Relaxed point defects in In3SSe3 (P-3m1)

Each is one defect in a periodic cell, named by the atoms that it adds and removes. Nearby atoms may have rearranged, and its site needn't be the most stable one. Unless it was free, the lattice is the bulk crystal's, which may come from another functional.

In in place of one Se atom (In43S14Se41, charge -3), loosely relaxed in r2SCAN+rVV10:
98
Lattice="-8.0098 -6.9367 0 -10.0122 3.4683 0 -2.0024 3.4683 -27.6654" pbc="T T T"
In -10.017 -3.473 -26.336
In -16.022 -0.009 -26.334
In -12.016 -0.007 -26.333
In -8.013 -0.004 -26.334
In -14.021 3.463 -26.334
In -10.018 3.463 -26.336
In -6.012 3.46 -26.334
Se -14.018 -1.162 -25.046
Se -10.015 -1.159 -25.045
Se -16.024 2.308 -25.047
Se -12.018 2.309 -25.045
Se -8.018 2.311 -25.045
Se -4.01 2.311 -25.045
Se -10.017 5.78 -25.048
Se -14.043 1.121 -21.972
Se -10.027 1.129 -21.955
Se -6.035 1.145 -21.98
Se -12.022 4.613 -21.989
Se -8.023 4.617 -21.967
Se -12.025 -2.32 -21.944
Se -8.033 -2.327 -21.949
In -14.029 3.456 -20.668
In -10.023 -3.495 -20.613
In -16.044 -0.012 -20.601
In -12.036 -0.001 -20.606
In -8.014 -0.007 -20.609
In -10.024 3.452 -20.629
In -6.024 3.461 -20.627
S -18.049 -1.199 -19.066
S -14.05 -1.158 -19.051
S -6.017 -1.156 -19.076
S -12.056 2.316 -19.093
S -8.012 2.312 -19.069
S -4.018 2.296 -19.089
S -10.024 -1.157 -19.033
In -6.072 -1.217 -16.65
In -12.001 2.347 -16.667
In -4.064 2.287 -16.675
In -10.068 -1.167 -16.628
In -18.019 -1.111 -16.631
In -14.081 -1.149 -16.631
In -8.098 2.313 -16.646
Se -6.062 1.134 -15.464
Se -16.048 -2.328 -15.377
Se -12.083 -2.34 -15.435
Se -10.065 1.131 -15.356
Se -14.029 1.184 -15.437
Se -2.043 1.187 -15.431
Se -8.092 -2.283 -15.318
In -9.975 -1.122 -13.013
Se -4.021 2.31 -12.157
Se -7.981 -4.58 -12.113
Se -5.931 -1.198 -12.135
Se -14.033 -1.147 -12.144
Se -11.871 2.33 -12.12
Se -7.957 2.381 -12.132
In -11.721 -2.136 -11.065
In -8.256 -2.072 -10.976
In -9.876 0.817 -10.969
In -5.983 1.142 -10.99
In -13.906 1.18 -10.989
In -1.986 1.183 -10.99
In -16.01 -2.265 -10.922
S -12.035 -2.315 -8.58
S -6.005 1.141 -8.561
S -13.985 1.156 -8.562
S -1.986 1.164 -8.56
S -16.015 -2.301 -8.506
S -7.955 -2.335 -8.517
S -9.98 1.202 -8.521
In -10.006 -3.429 -7.081
In -11.981 -0.009 -7.083
In -3.987 0.004 -7.063
In -13.996 -3.459 -7.036
In -6.008 -3.461 -6.983
In -8.025 -0.013 -7.036
In -9.998 3.468 -6.981
Se -11.988 -4.616 -5.695
Se -8.028 -4.613 -5.651
Se -13.99 -1.135 -5.673
Se -5.981 -1.124 -5.664
Se -12.016 2.311 -5.671
Se -7.969 2.314 -5.652
Se -10.015 -1.152 -5.65
Se -10.02 -5.792 -2.712
Se -16.023 -2.323 -2.713
Se -12.021 -2.327 -2.712
Se -8.014 -2.32 -2.714
Se -4.01 -2.324 -2.712
Se -10.02 1.15 -2.714
Se -6.011 1.146 -2.711
In -10.015 -3.476 -1.451
In -6.013 -3.475 -1.451
In -12.019 -0.01 -1.453
In -8.017 -0.004 -1.454
In -10.018 3.464 -1.452
In -14.024 -3.478 -1.45
In -4.011 -0.009 -1.449

In in place of one Se atom (In43S14Se41, charge +2, atomic moments summing to 0.6 μB), loosely relaxed in r2SCAN+rVV10:
98
Lattice="-8.0098 -6.9367 0 -10.0122 3.4683 0 -2.0024 3.4683 -27.6654" pbc="T T T"
In -10.018 -3.468 -26.258
In -16.015 0.023 -26.252
In -8.046 0.023 -26.274
In -12.032 0.008 -26.189
In -14.027 3.492 -26.189
In -10.022 3.474 -26.187
In -6.015 3.483 -26.244
Se -10.011 -1.153 -24.995
Se -14.045 -1.145 -24.974
Se -16.06 2.335 -25.006
Se -8.006 2.311 -24.984
Se -4.007 2.351 -24.976
Se -10.013 5.813 -24.996
Se -12.03 2.325 -24.949
Se -12.051 -2.318 -22.001
Se -8.043 -2.32 -22
Se -14.057 1.148 -21.998
Se -10.042 1.146 -22.005
Se -6.04 1.147 -21.998
Se -12.048 4.616 -22.001
Se -8.044 4.613 -22.003
In -10.043 -3.471 -20.686
In -16.056 -0.007 -20.68
In -12.045 -0.001 -20.685
In -8.042 -0.004 -20.674
In -14.05 3.466 -20.675
In -10.043 3.462 -20.682
In -6.039 3.464 -20.676
S -18.05 -1.156 -19.118
S -14.043 -1.154 -19.118
S -10.038 -1.153 -19.117
S -6.033 -1.153 -19.109
S -12.042 2.316 -19.118
S -8.037 2.314 -19.112
S -4.032 2.316 -19.115
In -18.039 -1.146 -16.729
In -14.032 -1.146 -16.727
In -10.029 -1.146 -16.729
In -6.023 -1.144 -16.719
In -12.029 2.323 -16.73
In -8.03 2.326 -16.722
In -4.016 2.325 -16.725
Se -16.037 -2.294 -15.47
Se -12.032 -2.297 -15.471
Se -8.029 -2.299 -15.473
Se -14.028 1.171 -15.472
Se -10.03 1.168 -15.472
Se -6.022 1.178 -15.47
Se -2.015 1.167 -15.473
Se -14.008 -1.199 -12.258
Se -9.974 -1.188 -12.25
Se -5.988 -1.166 -12.336
Se -17.987 -1.183 -12.156
Se -11.945 2.321 -12.201
Se -7.999 2.32 -12.211
Se -3.894 2.31 -12.238
In -13.999 1.146 -11.123
In -5.943 1.145 -11.133
In -11.986 -2.309 -11
In -7.952 -2.298 -10.993
In -9.969 1.095 -11
In -15.974 -2.319 -10.936
In -1.962 1.146 -10.905
S -14.177 1.226 -8.7
S -5.814 1.242 -8.71
S -11.949 -2.26 -8.574
S -8.051 -2.276 -8.564
S -9.979 1.054 -8.568
S -15.985 -2.339 -8.521
S -1.938 1.127 -8.485
In -12.255 0.09 -7.428
In -7.713 0.077 -7.42
In -13.986 -3.462 -6.996
In -6.02 -3.521 -6.958
In -9.972 -3.529 -6.944
In -3.949 -0.003 -6.945
In -9.965 3.413 -6.927
Se -6.058 -1.155 -5.734
Se -13.894 -1.14 -5.714
Se -11.987 2.133 -5.728
Se -7.967 2.12 -5.742
Se -12.047 -4.655 -5.611
Se -7.933 -4.698 -5.576
In -10.043 -1.162 -4.629
Se -10.033 -5.777 -2.682
Se -16.014 -2.331 -2.724
Se -4.005 -2.303 -2.68
Se -6.03 1.132 -2.663
Se -11.982 -2.283 -2.625
Se -8.078 -2.287 -2.64
Se -10.024 1.121 -2.63
In -14.068 -3.504 -1.379
In -5.979 -3.497 -1.408
In -4.016 0.004 -1.36
In -10.021 3.529 -1.388
In -10.029 -3.514 -1.297
In -12.06 0.039 -1.297
In -7.996 0.022 -1.292

In in place of one Se atom (In43S14Se41, charge -2, atomic moments summing to 0.6 μB), loosely relaxed in r2SCAN+rVV10:
98
Lattice="-8.0098 -6.9367 0 -10.0122 3.4683 0 -2.0024 3.4683 -27.6654" pbc="T T T"
In -10.019 -3.479 -26.316
In -16.026 -0.014 -26.319
In -12.02 -0.014 -26.317
In -8.018 -0.012 -26.314
In -14.026 3.456 -26.322
In -10.022 3.457 -26.324
In -6.017 3.455 -26.322
Se -14.025 -1.168 -25.035
Se -10.02 -1.165 -25.029
Se -16.027 2.302 -25.035
Se -12.023 2.304 -25.038
Se -8.023 2.306 -25.037
Se -4.015 2.303 -25.037
Se -10.02 5.771 -25.036
Se -12.059 -2.334 -22.002
Se -8.052 -2.337 -22.008
Se -14.065 1.125 -22.017
Se -10.054 1.13 -22.012
Se -6.053 1.139 -22.015
Se -12.057 4.603 -22.023
Se -8.042 4.6 -22.014
In -10.053 -3.495 -20.689
In -16.063 -0.025 -20.683
In -12.063 -0.014 -20.684
In -8.047 -0.017 -20.683
In -10.051 3.449 -20.694
In -6.046 3.449 -20.668
In -14.06 3.45 -20.698
S -18.064 -1.194 -19.125
S -14.06 -1.162 -19.104
S -10.052 -1.165 -19.116
S -6.038 -1.161 -19.13
S -12.069 2.311 -19.129
S -8.039 2.303 -19.113
S -4.041 2.296 -19.113
In -18.031 -1.171 -16.717
In -14.048 -1.147 -16.691
In -10.037 -1.149 -16.722
In -6.015 -1.15 -16.724
In -8.027 2.338 -16.707
In -4.046 2.328 -16.702
In -12.056 2.353 -16.724
Se -12.03 -2.292 -15.45
Se -8.023 -2.311 -15.497
Se -14.039 1.179 -15.463
Se -10.05 1.186 -15.503
Se -6.041 1.157 -15.465
Se -2.033 1.182 -15.462
Se -16.039 -2.308 -15.435
In -9.85 -1.084 -13.062
Se -12.056 2.35 -12.165
Se -17.901 -1.247 -12.115
Se -13.84 -1.208 -12.062
Se -6.119 -1.232 -12.069
Se -8.045 2.285 -12.072
Se -3.994 2.358 -12.074
In -1.961 1.15 -10.951
In -14.037 1.154 -10.956
In -15.883 -2.35 -10.892
In -8.358 -2.345 -10.904
In -11.53 -2.14 -10.868
In -10.132 0.852 -10.944
In -6 1.133 -10.946
S -15.964 -2.283 -8.484
S -11.984 -2.288 -8.461
S -7.958 -2.313 -8.478
S -13.983 1.182 -8.535
S -9.992 1.231 -8.499
S -5.988 1.181 -8.524
S -1.963 1.196 -8.535
In -13.988 -3.428 -6.954
In -9.973 -3.392 -6.971
In -5.964 -3.428 -6.964
In -11.941 0.031 -6.994
In -7.998 0.033 -6.998
In -3.978 0.038 -7.025
In -9.994 3.498 -6.973
Se -11.972 -4.599 -5.641
Se -7.977 -4.597 -5.631
Se -13.966 -1.099 -5.625
Se -9.964 -1.099 -5.586
Se -5.969 -1.099 -5.646
Se -7.978 2.346 -5.627
Se -12.008 2.355 -5.643
Se -10.018 -5.792 -2.69
Se -16.021 -2.325 -2.688
Se -12.019 -2.33 -2.692
Se -8.01 -2.328 -2.689
Se -4.014 -2.325 -2.689
Se -6.014 1.145 -2.692
Se -10.023 1.152 -2.688
In -14.021 -3.481 -1.431
In -10.016 -3.479 -1.43
In -6.012 -3.481 -1.425
In -12.024 -0.013 -1.436
In -8.019 -0.009 -1.437
In -4.013 -0.009 -1.433
In -10.018 3.464 -1.427

In in place of one S atom (In43S13Se42, charge +1), loosely relaxed in r2SCAN+rVV10:
98
Lattice="-8.0098 -6.9367 0 -10.0122 3.4683 0 -2.0024 3.4683 -27.6654" pbc="T T T"
In -11.944 -0.03 -26.365
In -7.924 -0.01 -26.363
In -5.879 3.472 -26.378
In -9.908 -3.509 -26.337
In -15.95 -0.021 -26.292
In -13.962 3.414 -26.348
In -9.93 3.457 -26.318
Se -9.931 -1.17 -25.08
Se -11.946 2.276 -25.061
Se -7.872 2.321 -25.108
Se -3.911 2.263 -25.09
Se -13.922 -1.174 -25.03
Se -15.97 2.307 -25.028
Se -9.933 5.755 -24.991
Se -9.711 1.354 -22.412
Se -11.857 -2.54 -22.277
Se -14.084 1.178 -22.056
Se -5.746 1.226 -21.964
Se -11.954 4.398 -21.95
Se -7.957 -2.345 -21.904
Se -7.876 4.62 -21.843
In -11.791 -0.009 -21.693
In -7.838 0.101 -21.006
In -9.928 -3.684 -20.799
In -5.767 3.592 -20.677
In -9.892 3.425 -20.634
In -15.91 -0.006 -20.469
In -13.961 3.352 -20.485
S -18.039 -1.145 -19.055
S -6.043 -1.142 -19.084
In -11.274 0.041 -19.034
S -8.675 1.744 -19.007
S -3.969 2.481 -19.041
S -14.015 -1.192 -18.914
S -12.133 2.52 -18.7
In -18.278 -1.098 -16.653
In -6.205 -1.141 -16.676
In -10.398 -0.999 -16.605
In -8.345 2.242 -16.627
In -4.187 2.456 -16.618
In -14.229 -1.185 -16.511
In -12.234 2.396 -16.268
Se -16.304 -2.34 -15.455
Se -8.282 -2.208 -15.512
Se -6.211 1.205 -15.517
Se -14.319 1.157 -15.304
Se -2.229 1.341 -15.28
Se -12.279 -2.297 -15.198
Se -10.212 1.248 -15.089
Se -8.002 -4.596 -12.197
Se -14.02 -1.119 -12.179
Se -10.01 -1.139 -12.193
Se -6.016 -1.121 -12.19
Se -12.028 2.346 -12.166
Se -7.996 2.34 -12.191
Se -4.011 2.336 -12.173
In -10.005 1.184 -10.95
In -16.02 -2.284 -10.937
In -12.015 -2.277 -10.937
In -8.008 -2.285 -10.937
In -14.034 1.195 -10.927
In -6.009 1.186 -10.923
In -1.997 1.2 -10.932
S -15.965 -2.297 -8.551
S -11.96 -2.298 -8.55
S -7.952 -2.298 -8.551
S -9.955 1.171 -8.561
S -13.97 1.174 -8.543
S -5.95 1.171 -8.539
S -1.943 1.176 -8.547
In -13.946 -3.454 -6.973
In -9.935 -3.454 -6.977
In -5.933 -3.451 -6.97
In -11.943 0.016 -6.988
In -7.937 0.016 -6.973
In -3.934 0.017 -6.967
In -9.939 3.487 -6.981
Se -11.938 -4.601 -5.657
Se -7.932 -4.603 -5.654
Se -13.939 -1.136 -5.659
Se -9.942 -1.135 -5.664
Se -11.937 2.33 -5.665
Se -7.941 2.332 -5.656
Se -5.936 -1.134 -5.649
Se -9.912 -5.802 -2.74
Se -15.933 -2.34 -2.712
Se -11.957 -2.348 -2.716
Se -7.94 -2.32 -2.719
Se -3.93 -2.331 -2.725
Se -9.944 1.128 -2.707
Se -5.941 1.141 -2.7
In -9.94 -3.49 -1.475
In -5.937 -3.484 -1.472
In -11.951 -0.032 -1.46
In -3.911 -0.005 -1.485
In -9.928 3.448 -1.453
In -13.946 -3.49 -1.418
In -7.943 -0.016 -1.435

In in place of one S atom (In43S13Se42, charge -1), loosely relaxed in r2SCAN+rVV10:
98
Lattice="-8.0098 -6.9367 0 -10.0122 3.4683 0 -2.0024 3.4683 -27.6654" pbc="T T T"
In -10.074 -3.471 -26.319
In -16.119 0.03 -26.332
In -12.085 0.004 -26.328
In -8.081 0.021 -26.303
In -14.071 3.469 -26.343
In -10.071 3.458 -26.315
In -6.078 3.475 -26.295
Se -14.12 -1.119 -25.077
Se -16.074 2.348 -25.067
Se -12.085 2.31 -25.056
Se -4.065 2.308 -25.053
Se -10.081 5.768 -25.051
Se -10.088 -1.15 -25.048
Se -8.072 2.325 -25.012
Se -7.901 -2.332 -22.352
Se -12.434 -2.347 -22.311
Se -10.102 1.198 -22.018
Se -14.213 1.283 -21.999
Se -12.127 4.528 -21.983
Se -6.079 1.165 -21.823
Se -8.113 4.621 -21.819
In -10.186 -3.344 -21.396
In -12.198 -0.02 -21.098
In -8.088 -0.077 -20.649
In -16.149 0.052 -20.644
In -10.122 3.472 -20.558
In -14.082 3.519 -20.428
In -6.098 3.457 -20.441
In -9.564 -1.908 -19.177
S -13.776 -1.158 -19.099
S -11.975 2.332 -19.048
S -4.138 2.287 -18.974
S -5.737 -1.335 -18.912
S -18.061 -0.784 -18.912
S -8.107 2.503 -18.931
In -13.838 -1.151 -16.686
In -11.904 2.342 -16.652
In -7.954 2.312 -16.567
In -3.967 2.346 -16.595
In -9.908 -1.23 -16.529
In -5.923 -1.199 -16.537
In -17.863 -1.07 -16.531
Se -15.851 -2.275 -15.381
Se -13.857 1.141 -15.375
Se -11.928 4.659 -15.412
Se -5.948 1.142 -15.344
Se -9.959 1.187 -15.324
Se -12.011 -2.348 -15.233
Se -7.827 -2.314 -15.137
Se -17.963 -1.183 -12.208
Se -13.964 -1.162 -12.211
Se -9.953 -1.166 -12.208
Se -5.931 -1.162 -12.206
Se -11.957 2.298 -12.217
Se -7.946 2.302 -12.215
Se -3.938 2.294 -12.211
In -15.956 -2.324 -10.972
In -11.961 -2.321 -10.986
In -7.941 -2.325 -10.991
In -13.951 1.147 -10.964
In -1.941 1.138 -10.969
In -9.951 1.154 -10.981
In -5.943 1.151 -10.97
S -15.994 -2.316 -8.578
S -11.991 -2.313 -8.591
S -7.981 -2.316 -8.596
S -1.977 1.148 -8.575
S -13.99 1.157 -8.569
S -9.986 1.156 -8.587
S -5.981 1.155 -8.576
In -14 -3.465 -7.016
In -9.996 -3.462 -7.03
In -5.988 -3.461 -7.015
In -11.997 0.005 -7.018
In -7.994 0.007 -7.024
In -3.987 0.006 -6.996
In -9.995 3.474 -7.011
Se -11.993 -4.608 -5.695
Se -7.996 -4.61 -5.704
Se -13.998 -1.147 -5.699
Se -9.993 -1.149 -5.705
Se -5.997 -1.146 -5.695
Se -11.994 2.319 -5.691
Se -7.99 2.32 -5.698
Se -10.065 -5.795 -2.703
Se -16.076 -2.303 -2.72
Se -12.066 -2.323 -2.713
Se -8.06 -2.318 -2.712
Se -4.058 -2.312 -2.699
Se -10.047 1.157 -2.712
Se -6.053 1.153 -2.699
In -14.082 -3.46 -1.438
In -10.064 -3.472 -1.437
In -6.063 -3.466 -1.42
In -12.055 -0.001 -1.447
In -8.057 -0.008 -1.426
In -4.056 -0.002 -1.411
In -10.055 3.472 -1.432

Se in place of one In atom (In41S14Se43, charge +1), loosely relaxed in r2SCAN+rVV10:
98
Lattice="-8.0098 -6.9367 0 -10.0122 3.4683 0 -2.0024 3.4683 -27.6654" pbc="T T T"
In -10.018 -3.48 -26.259
In -8.013 -0.003 -26.264
In -10.023 3.451 -26.267
In -6.02 3.461 -26.26
In -16.005 -0.023 -26.237
In -12.021 0.012 -26.243
In -14.049 3.448 -26.239
Se -10.015 -1.154 -24.987
Se -8.021 2.309 -24.975
Se -4.021 2.304 -24.981
Se -10.012 5.766 -24.983
Se -13.991 -1.173 -24.94
Se -16.055 2.288 -24.939
Se -12.031 2.334 -24.946
Se -11.885 -2.363 -22.035
Se -8.142 -2.368 -22.042
Se -6.06 1.135 -21.995
Se -14.037 1.177 -21.971
Se -10.053 1.239 -22.005
Se -7.936 4.64 -21.992
Se -12.01 4.786 -22.023
Se -10.01 -3.42 -20.852
In -15.998 -0.021 -20.592
In -11.997 0.085 -20.614
In -8.076 0.065 -20.618
In -6.01 3.431 -20.593
In -14.072 3.506 -20.616
In -9.955 3.534 -20.62
S -17.903 -1.192 -19.096
S -6.07 -1.167 -19.118
S -13.955 -1.149 -19.108
S -10.038 -0.982 -19.103
S -8.016 2.332 -19.061
S -4.117 2.277 -19.098
S -12.039 2.414 -19.119
In -18.015 -1.168 -16.704
In -14.02 -1.161 -16.7
In -6.04 -1.154 -16.71
In -10.032 -1.132 -16.714
In -12.032 2.33 -16.715
In -8.032 2.316 -16.656
In -4.049 2.304 -16.703
Se -12.017 -2.312 -15.475
Se -8.041 -2.309 -15.486
Se -14.037 1.169 -15.493
Se -2.018 1.175 -15.484
Se -16.011 -2.299 -15.437
Se -6.033 1.144 -15.44
Se -10.053 1.177 -15.447
Se -18.004 -1.168 -12.233
Se -13.999 -1.168 -12.232
Se -9.995 -1.167 -12.234
Se -5.991 -1.17 -12.231
Se -11.999 2.3 -12.231
Se -7.993 2.301 -12.233
Se -3.99 2.3 -12.234
In -16.002 -2.321 -10.976
In -11.995 -2.321 -10.978
In -7.993 -2.321 -10.976
In -14.001 1.147 -10.975
In -9.995 1.148 -10.977
In -5.991 1.148 -10.976
In -1.986 1.149 -10.977
S -16.008 -2.311 -8.588
S -12.003 -2.308 -8.59
S -7.998 -2.313 -8.589
S -14.006 1.157 -8.587
S -9.999 1.157 -8.589
S -5.997 1.156 -8.588
S -1.991 1.159 -8.59
In -14.003 -3.46 -7.01
In -9.999 -3.46 -7.011
In -5.995 -3.458 -7.007
In -12 0.009 -7.01
In -7.998 0.009 -7.01
In -3.991 0.008 -7.007
In -10 3.478 -7.011
Se -11.998 -4.611 -5.692
Se -7.995 -4.613 -5.693
Se -14 -1.143 -5.693
Se -9.997 -1.144 -5.691
Se -5.992 -1.141 -5.69
Se -11.999 2.327 -5.69
Se -7.996 2.326 -5.694
Se -10.01 -5.784 -2.625
Se -16.009 -2.335 -2.625
Se -12.017 -2.327 -2.638
Se -8.01 -2.332 -2.642
Se -4.003 -2.321 -2.642
Se -10.029 1.136 -2.628
Se -6.011 1.144 -2.638
In -14.004 -3.487 -1.36
In -10.013 -3.464 -1.365
In -6.002 -3.478 -1.379
In -12.032 -0.019 -1.362
In -8.015 -0.014 -1.383
In -4.007 -0.007 -1.375
In -10.012 3.455 -1.371

Se in place of one In atom (In41S14Se43, charge -1), relaxed in r2SCAN+rVV10:
98
Lattice="-8.0098 -6.9367 0 -10.0122 3.4683 0 -2.0024 3.4683 -27.6654" pbc="T T T"
In -10.003 -3.471 -26.273
In -16.013 -0.004 -26.265
In -12.009 -0.006 -26.273
In -8.003 0.002 -26.269
In -14.013 3.463 -26.267
In -10.006 3.463 -26.265
In -5.999 3.471 -26.269
Se -14.008 -1.153 -24.991
Se -10.005 -1.157 -25.001
Se -16.017 2.313 -24.994
Se -12.01 2.307 -24.998
Se -7.997 2.317 -24.996
Se -3.996 2.314 -25.004
Se -10.007 5.781 -24.996
Se -12.003 -2.343 -21.954
Se -9.977 1.165 -21.992
Se -5.932 1.175 -21.956
Se -12.009 4.561 -21.976
Se -8.009 -2.327 -21.921
Se -14.056 1.151 -21.924
Se -8.002 4.646 -21.914
In -10.005 -3.553 -20.676
In -12.022 0.02 -20.679
In -7.94 0.032 -20.695
In -14.001 3.459 -20.557
In -9.995 3.461 -20.609
In -6 3.49 -20.578
In -16.029 0.001 -20.512
S -10.142 -0.982 -19.13
S -7.999 2.292 -19.085
S -11.998 2.351 -19.067
S -14.024 -1.165 -19.02
S -18.056 -1.132 -19.025
S -6.029 -1.143 -19.017
S -3.989 2.342 -19.039
Se -10.644 -0.832 -17.001
In -11.996 2.314 -16.662
In -7.958 2.313 -16.681
In -6.134 -1.261 -16.593
In -13.925 -1.184 -16.603
In -18.036 -1.041 -16.597
In -3.998 2.318 -16.623
Se -16.035 -2.332 -15.467
Se -9.971 1.198 -15.463
Se -6.001 1.106 -15.448
Se -13.988 1.169 -15.445
Se -12.016 4.629 -15.424
Se -12.146 -2.453 -15.231
Se -7.962 -2.368 -15.248
Se -18.006 -1.181 -12.259
Se -14.003 -1.164 -12.252
Se -9.997 -1.164 -12.264
Se -5.982 -1.16 -12.256
Se -11.99 2.292 -12.253
Se -7.988 2.294 -12.259
Se -3.981 2.29 -12.242
In -16.005 -2.326 -11.022
In -11.994 -2.319 -11.025
In -7.99 -2.323 -11.041
In -9.988 1.143 -11.015
In -5.985 1.145 -11.009
In -1.975 1.14 -11.012
In -14.001 1.15 -11.015
S -16.011 -2.318 -8.623
S -12.006 -2.315 -8.626
S -8 -2.318 -8.639
S -1.995 1.146 -8.613
S -14.007 1.153 -8.616
S -10.003 1.153 -8.618
S -6.002 1.154 -8.611
In -14.009 -3.466 -7.051
In -10.002 -3.465 -7.059
In -6.001 -3.464 -7.06
In -12.005 -0.001 -7.05
In -8.002 0.001 -7.054
In -3.998 0 -7.045
In -10.005 3.471 -7.049
Se -12.002 -4.615 -5.728
Se -7.999 -4.615 -5.73
Se -9.999 -1.152 -5.727
Se -6 -1.151 -5.725
Se -14.009 -1.147 -5.729
Se -12.004 2.317 -5.724
Se -7.999 2.318 -5.727
Se -10.005 -5.786 -2.67
Se -16.012 -2.315 -2.668
Se -12.01 -2.316 -2.668
Se -8.003 -2.316 -2.669
Se -3.998 -2.316 -2.664
Se -10.006 1.148 -2.666
Se -6.002 1.151 -2.664
In -14.011 -3.469 -1.385
In -10.006 -3.469 -1.391
In -6.002 -3.468 -1.387
In -12.009 -0.002 -1.385
In -8.004 -0.003 -1.385
In -3.997 0.001 -1.385
In -10.005 3.466 -1.391

Se in place of one In atom (In41S14Se43, charge -3), loosely relaxed in r2SCAN+rVV10:
98
Lattice="-8.0098 -6.9367 0 -10.0122 3.4683 0 -2.0024 3.4683 -27.6654" pbc="T T T"
In -10.01 -3.453 -26.202
In -16.021 0.016 -26.198
In -12.013 0.015 -26.204
In -8.011 0.022 -26.204
In -14.027 3.492 -26.214
In -10.014 3.486 -26.198
In -6.004 3.49 -26.212
Se -12.03 2.336 -24.952
Se -14.016 -1.136 -24.939
Se -10.01 -1.137 -24.94
Se -16.023 2.336 -24.941
Se -8.002 2.341 -24.943
Se -4.008 2.336 -24.944
Se -10.014 5.801 -24.932
Se -10.062 1.251 -22.056
Se -12.073 4.61 -21.954
Se -12.053 -2.296 -21.945
Se -8.059 -2.299 -21.943
Se -14.104 1.179 -21.929
Se -6.024 1.193 -21.934
Se -8.052 4.676 -21.909
In -8.083 0.092 -20.658
In -10.056 -3.502 -20.616
In -12.038 0.088 -20.648
In -10.051 3.492 -20.557
In -16.086 0.039 -20.506
In -14.071 3.486 -20.533
In -6.048 3.529 -20.533
S -10.05 -1.034 -19.232
S -8.038 2.349 -19.077
S -12.054 2.365 -19.076
S -6.068 -1.161 -19.024
S -18.081 -1.136 -19.032
S -14.016 -1.127 -19.032
S -4.059 2.341 -19.048
Se -10.03 -0.192 -17.157
In -13.944 -1.396 -16.606
In -6.084 -1.403 -16.6
In -18.059 -1.222 -16.582
In -11.787 1.896 -16.646
In -8.249 1.887 -16.634
In -4.028 2.28 -16.607
Se -16.038 -2.542 -15.59
Se -12.076 4.414 -15.569
Se -13.965 0.997 -15.495
Se -6.051 0.978 -15.502
Se -12.035 -2.469 -15.315
Se -7.992 -2.486 -15.322
Se -10.028 1.48 -14.686
Se -9.971 -1.161 -12.365
Se -17.981 -1.202 -12.304
Se -5.98 -1.156 -12.286
Se -13.991 -1.14 -12.291
Se -12.027 2.303 -12.274
Se -7.92 2.327 -12.283
Se -3.952 2.3 -12.33
In -15.967 -2.31 -11.057
In -11.963 -2.308 -11.124
In -8.001 -2.338 -11.113
In -1.979 1.143 -11.062
In -9.964 1.158 -11.148
In -5.939 1.164 -11.062
In -14.011 1.167 -11.038
S -11.989 -2.322 -8.699
S -7.97 -2.324 -8.686
S -9.981 1.154 -8.72
S -15.985 -2.302 -8.643
S -14.004 1.149 -8.625
S -5.948 1.148 -8.644
S -1.966 1.162 -8.643
In -13.984 -3.468 -7.111
In -9.975 -3.459 -7.135
In -5.971 -3.465 -7.08
In -11.981 0 -7.137
In -7.988 0.001 -7.148
In -3.973 0.004 -7.073
In -9.98 3.474 -7.114
Se -11.973 -4.6 -5.764
Se -7.984 -4.614 -5.764
Se -13.964 -1.151 -5.762
Se -9.98 -1.142 -5.791
Se -5.997 -1.136 -5.758
Se -11.968 2.31 -5.767
Se -7.981 2.309 -5.783
Se -10.005 -5.769 -2.62
Se -16.016 -2.3 -2.618
Se -12.012 -2.302 -2.619
Se -8.011 -2.298 -2.617
Se -4.008 -2.297 -2.628
Se -10.01 1.167 -2.618
Se -6.008 1.172 -2.617
In -14.015 -3.451 -1.322
In -10.012 -3.454 -1.325
In -6.006 -3.451 -1.328
In -12.02 0.018 -1.334
In -8.009 0.016 -1.321
In -4.002 0.019 -1.331
In -10.008 3.482 -1.324
